Relaxed structures: Pm-3m CuAu3(111) on Pmmn Cu3Al(001)

3 cells of CuAu3(111) on 4 of Cu3Al(001), with [11-2] along [210]; the film is strained by +4.1% and −1.6% in the plane and −1.1% along its normal. The learned potential PET-MAD placed the film on the substrate, for up to three pairs of terminations. DFT then relaxed up to 6 Å on each side of the interface, with the rest of the substrate held and the rest of the film rigid, and the same atoms of each slab alone.

The interface (24 Al, 45 Au and 87 Cu atoms), relaxed in r2SCAN+rVV10:
156
Lattice="8.3503 5.0961 0 -8.3503 5.0961 0 0 0 35.84" pbc="T T F"
Cu -2.086 2.546 6.548
Cu 2.089 2.546 6.548
Al -6.263 5.094 6.502
Al -2.088 5.094 6.502
Al 2.087 5.094 6.502
Al 6.262 5.094 6.502
Cu -2.086 7.641 6.548
Cu 2.089 7.641 6.548
Cu 0 1.275 7.148
Cu -4.174 3.814 7.148
Cu 0.001 3.814 7.148
Cu 4.176 3.814 7.148
Cu -4.175 6.371 7.148
Cu 0 6.371 7.148
Cu 4.176 6.371 7.148
Cu 0.001 8.91 7.148
Cu 2.086 1.273 8.694
Cu -2.087 3.821 8.694
Cu 2.088 3.821 8.694
Cu -2.089 6.369 8.694
Cu 2.086 6.369 8.694
Cu 6.261 6.369 8.694
Cu -2.087 8.917 8.694
Cu 2.088 8.917 8.694
Al -4.176 2.548 9.403
Al -0.001 2.548 9.403
Al 4.175 2.548 9.403
Cu -4.176 5.095 9.38
Cu 0 5.095 9.38
Cu 4.175 5.095 9.38
Al 0 7.644 9.403
Cu 0 10.191 9.38
Cu -2.087 2.546 10.885
Cu 2.088 2.546 10.885
Al -6.263 5.096 10.888
Al -2.088 5.096 10.888
Al 2.087 5.096 10.888
Al 6.263 5.096 10.888
Cu -2.087 7.643 10.885
Cu 2.088 7.643 10.885
Cu 0 1.27 11.619
Cu -4.175 3.826 11.619
Cu 0 3.826 11.619
Cu 4.175 3.826 11.619
Cu -4.175 6.366 11.619
Cu 0 6.366 11.619
Cu 4.175 6.366 11.619
Cu 0 8.922 11.619
Cu -2.088 1.278 13.069
Cu 2.088 1.278 13.069
Cu -2.088 3.818 13.069
Cu 2.088 3.818 13.069
Cu -2.088 6.374 13.069
Cu 2.088 6.374 13.069
Cu -2.088 8.914 13.069
Cu 2.088 8.914 13.069
Al -0.002 2.545 13.834
Al 4.175 2.55 13.832
Al -4.175 2.551 13.834
Cu -4.175 5.099 13.819
Cu 0.004 5.093 13.823
Cu 4.175 5.098 13.829
Cu 8.346 5.093 13.822
Al 0.001 7.641 13.834
Cu -2.09 2.541 15.327
Cu 2.087 2.545 15.323
Al -6.267 5.091 15.289
Al -2.083 5.091 15.29
Al 2.09 5.094 15.305
Al 6.26 5.094 15.306
Cu -2.087 7.64 15.325
Cu 2.09 7.638 15.326
Cu -0.005 1.258 16.058
Cu -4.176 3.843 16.055
Cu 0.004 3.814 16.059
Cu 4.175 3.819 16.063
Cu -4.174 6.368 16.054
Cu 0.003 6.354 16.059
Cu 4.176 6.371 16.055
Cu -0.003 8.91 16.059
Cu -2.071 3.824 17.511
Cu 2.076 3.817 17.529
Cu -6.253 6.359 17.504
Cu -2.099 6.357 17.515
Cu -2.076 8.912 17.526
Cu 2.071 8.921 17.513
Cu 2.096 6.367 17.564
Cu 6.254 6.365 17.573
Al -4.176 2.583 18.221
Cu 0.033 5.09 18.222
Cu 4.173 5.11 18.196
Cu 8.319 5.091 18.222
Al -0.026 2.503 18.259
Cu -4.178 5.13 18.256
Al -4.177 7.637 18.275
Al 0.029 7.6 18.261
Cu -1.409 1.22 20.108
Au 1.508 1.244 20.058
Au -5.637 3.767 20.084
Au -2.698 3.784 20.078
Au 2.764 3.835 20.096
Au 5.602 3.833 20.088
Au -1.474 6.347 20.071
Cu 1.448 6.313 20.094
Au 0.071 3.758 20.434
Cu -4.157 6.322 20.405
Au 4.203 6.449 20.424
Au -0.054 8.86 20.436
Au 0.039 0.492 22.478
Au -1.459 2.928 22.542
Cu 1.448 2.899 22.546
Au 4.187 2.921 22.472
Cu -4.166 3.01 22.52
Au 2.766 5.396 22.518
Au 5.615 5.385 22.522
Au -5.564 5.452 22.485
Au -2.757 5.45 22.49
Au -0.007 5.581 22.479
Cu -1.424 7.986 22.546
Au 1.477 8.029 22.546
Au -2.769 2.023 24.787
Au 0.014 2.023 24.787
Au 2.798 2.023 24.787
Cu -6.944 4.571 24.787
Au -4.161 4.571 24.787
Cu -1.377 4.571 24.787
Au 1.406 4.571 24.787
Cu 4.19 4.571 24.787
Au 6.973 4.571 24.787
Au -2.769 7.119 24.787
Au 0.015 7.119 24.787
Au 2.798 7.119 24.787
Au 1.404 1.115 27.048
Au -1.379 6.211 27.048
Au 4.188 6.211 27.048
Cu -1.383 1.13 27.075
Au -5.556 3.687 27.051
Au -2.761 3.686 27.051
Au 0.011 3.687 27.051
Au 2.805 3.686 27.051
Au 5.577 3.687 27.051
Cu -4.166 6.226 27.075
Cu 1.401 6.226 27.075
Au 0.022 8.782 27.051
Cu -4.159 2.782 29.201
Cu 1.408 2.782 29.201
Cu -1.375 7.878 29.201
Au 0.001 0.244 29.387
Au -1.375 2.739 29.37
Au 4.192 2.739 29.37
Au -5.539 5.347 29.387
Au -2.783 5.34 29.387
Au 0.028 5.347 29.387
Au 2.784 5.34 29.387
Au 5.595 5.347 29.387
Au 1.409 7.835 29.37

The strained slab of Pm-3m CuAu3(111) alone (45 Au and 15 Cu atoms), relaxed in r2SCAN+rVV10:
60
Lattice="8.3503 5.0961 0 -8.3503 5.0961 0 0 0 22.4" pbc="T T F"
Au 1.411 1.317 6.645
Au -5.537 3.79 6.622
Au -2.786 3.797 6.623
Au 0.03 3.789 6.623
Au 2.782 3.794 6.624
Au 5.596 3.79 6.623
Au -1.375 6.413 6.645
Au 4.195 6.415 6.645
Au -0.002 8.888 6.624
Cu -1.372 1.268 6.811
Cu -4.154 6.363 6.81
Cu 1.41 6.368 6.812
Au 0.028 0.346 8.944
Cu -4.16 2.899 8.92
Au -1.378 2.906 8.938
Cu 1.405 2.901 8.919
Au 4.189 2.906 8.938
Au -5.559 5.44 8.943
Au -2.755 5.441 8.946
Au 0.008 5.44 8.943
Au 2.811 5.442 8.944
Au 5.574 5.439 8.943
Cu -1.378 7.999 8.92
Au 1.407 8.004 8.939
Au -2.768 2 11.201
Au 0.015 2 11.201
Au 2.799 2 11.201
Cu -6.943 4.548 11.201
Au -4.16 4.548 11.201
Cu -1.377 4.548 11.201
Au 1.407 4.548 11.201
Cu 4.19 4.548 11.201
Au 6.974 4.548 11.201
Au -2.768 7.096 11.201
Au 0.015 7.096 11.201
Au 2.798 7.096 11.201
Cu -1.382 1.107 13.49
Au 1.405 1.091 13.463
Au -5.556 3.664 13.466
Au -2.761 3.662 13.466
Au 0.011 3.663 13.466
Au 2.806 3.662 13.466
Au 5.578 3.663 13.466
Cu -4.165 6.203 13.49
Au -1.378 6.188 13.463
Cu 1.401 6.203 13.49
Au 4.188 6.188 13.463
Au 0.023 8.758 13.466
Cu -4.158 2.759 15.615
Cu 1.409 2.759 15.615
Cu -1.375 7.855 15.615
Au 0.001 0.221 15.802
Au -1.374 2.715 15.785
Au 4.193 2.715 15.785
Au -5.538 5.324 15.802
Au -2.782 5.317 15.802
Au 0.029 5.324 15.802
Au 2.785 5.317 15.802
Au 5.595 5.324 15.802
Au 1.409 7.811 15.785

The interface (24 Al, 45 Au and 87 Cu atoms), relaxed in r2SCAN+rVV10:
156
Lattice="8.3503 5.0961 0 -8.3503 5.0961 0 0 0 35.84" pbc="T T F"
Cu -6.265 3.83 6.538
Cu -2.09 3.83 6.538
Cu 2.086 3.83 6.538
Cu 6.261 3.83 6.538
Cu -6.264 6.36 6.539
Cu -2.089 6.36 6.539
Cu 2.086 6.36 6.539
Cu 6.261 6.36 6.539
Al -4.176 2.549 7.061
Al -0.001 2.549 7.061
Al 4.174 2.549 7.061
Cu -4.175 5.094 7.14
Cu 0 5.094 7.14
Cu 4.175 5.094 7.14
Al -0.001 7.645 7.061
Cu 0 10.19 7.14
Cu -2.087 2.547 8.696
Cu 2.088 2.547 8.696
Al -6.261 5.096 8.682
Al -2.086 5.096 8.682
Al 2.089 5.096 8.682
Al 6.265 5.096 8.682
Cu -2.088 7.643 8.696
Cu 2.088 7.643 8.696
Cu 0 1.281 9.387
Cu -4.176 3.815 9.388
Cu -0.001 3.815 9.388
Cu 4.175 3.815 9.388
Cu -4.175 6.377 9.387
Cu 0 6.377 9.387
Cu 4.175 6.377 9.387
Cu -0.001 8.911 9.388
Cu -2.087 1.276 10.867
Cu 2.088 1.276 10.867
Cu -2.088 3.819 10.866
Cu 2.088 3.819 10.866
Cu -2.088 6.372 10.867
Cu 2.088 6.372 10.867
Cu -2.088 8.915 10.866
Cu 2.088 8.915 10.866
Cu 0 0 11.596
Al -4.175 2.548 11.608
Al 0 2.548 11.608
Al 4.175 2.548 11.608
Cu -4.175 5.096 11.596
Cu 0 5.096 11.596
Cu 4.175 5.096 11.596
Al 0 7.644 11.608
Cu -2.088 2.548 13.074
Cu 2.088 2.548 13.074
Al -6.263 5.096 13.062
Al -2.088 5.096 13.062
Al 2.088 5.096 13.062
Al 6.263 5.096 13.062
Cu -2.088 7.644 13.074
Cu 2.088 7.644 13.074
Cu -0.001 1.27 13.833
Cu -4.175 3.83 13.836
Cu -0.001 3.83 13.836
Cu 4.174 3.83 13.836
Cu -4.172 6.361 13.835
Cu 0 6.363 13.836
Cu 4.171 6.361 13.835
Cu 0 8.926 13.829
Cu -2.087 3.817 15.303
Cu 2.084 3.819 15.304
Cu -6.261 6.37 15.292
Cu -2.084 6.367 15.302
Cu 2.082 6.368 15.302
Cu 6.257 6.37 15.293
Cu -2.086 8.91 15.297
Cu 2.083 8.911 15.297
Cu -0.001 0.01 16.032
Al -0.005 2.543 16.044
Cu -4.178 5.091 16.045
Cu 0.001 5.091 16.048
Cu 4.169 5.091 16.045
Al -4.17 7.637 16.032
Al -0.003 7.643 16.031
Al 4.17 7.637 16.034
Cu -2.074 2.54 17.541
Cu 2.068 2.542 17.52
Al -6.245 5.101 17.54
Al -2.111 5.09 17.546
Al 6.238 5.098 17.525
Al 2.106 5.093 17.568
Cu -2.075 7.637 17.585
Cu 2.069 7.64 17.57
Cu -4.211 3.781 18.214
Cu -0.003 3.799 18.244
Cu 4.199 3.778 18.213
Cu -4.15 6.388 18.231
Cu -0.001 6.383 18.215
Cu 4.145 6.388 18.231
Cu -0.004 8.933 18.171
Cu 0 1.292 18.264
Au 2.656 2.53 20.061
Au -2.737 2.55 20.089
Au -6.913 5.05 20.08
Au -1.455 5.134 20.075
Au 1.389 5.123 20.101
Au 6.851 5.084 20.06
Cu -2.814 7.638 20.095
Cu 2.727 7.618 20.068
Cu -0.046 2.561 20.374
Au -4.146 5.032 20.434
Au 4.077 5.023 20.429
Au -0.063 7.761 20.421
Au -1.439 1.643 22.473
Au 1.354 1.649 22.465
Au -5.685 4.219 22.529
Cu -2.775 4.171 22.53
Au -0.043 4.215 22.453
Cu 2.693 4.185 22.532
Au 5.619 4.212 22.519
Au -1.469 6.672 22.506
Au 1.377 6.689 22.501
Au -4.247 6.872 22.464
Au 4.156 6.859 22.466
Cu -0.034 9.405 22.508
Au -0.043 0.775 24.767
Au -4.218 3.323 24.767
Au -1.434 3.323 24.767
Au 1.349 3.323 24.767
Au 4.133 3.323 24.767
Cu -5.609 5.872 24.767
Au -2.826 5.872 24.767
Cu -0.042 5.872 24.767
Au 2.741 5.872 24.767
Cu 5.524 5.872 24.767
Au -1.434 8.419 24.767
Au 1.349 8.419 24.767
Au -2.828 2.415 27.028
Au 2.739 2.415 27.028
Au -6.993 4.986 27.032
Au -4.222 4.987 27.032
Au -1.427 4.986 27.032
Au 1.345 4.987 27.032
Au 4.14 4.986 27.032
Au 6.912 4.987 27.032
Au -0.044 7.511 27.028
Cu -0.048 2.43 27.056
Cu -2.831 7.527 27.056
Cu 2.736 7.527 27.056
Cu -2.824 4.083 29.181
Cu 2.743 4.083 29.181
Cu -0.041 9.179 29.181
Au 1.335 1.544 29.367
Au -1.421 1.552 29.367
Au -5.607 4.039 29.351
Au -0.04 4.039 29.351
Au 5.527 4.039 29.351
Au -4.204 6.648 29.367
Au -1.448 6.641 29.367
Au 1.363 6.648 29.367
Au 4.119 6.641 29.367
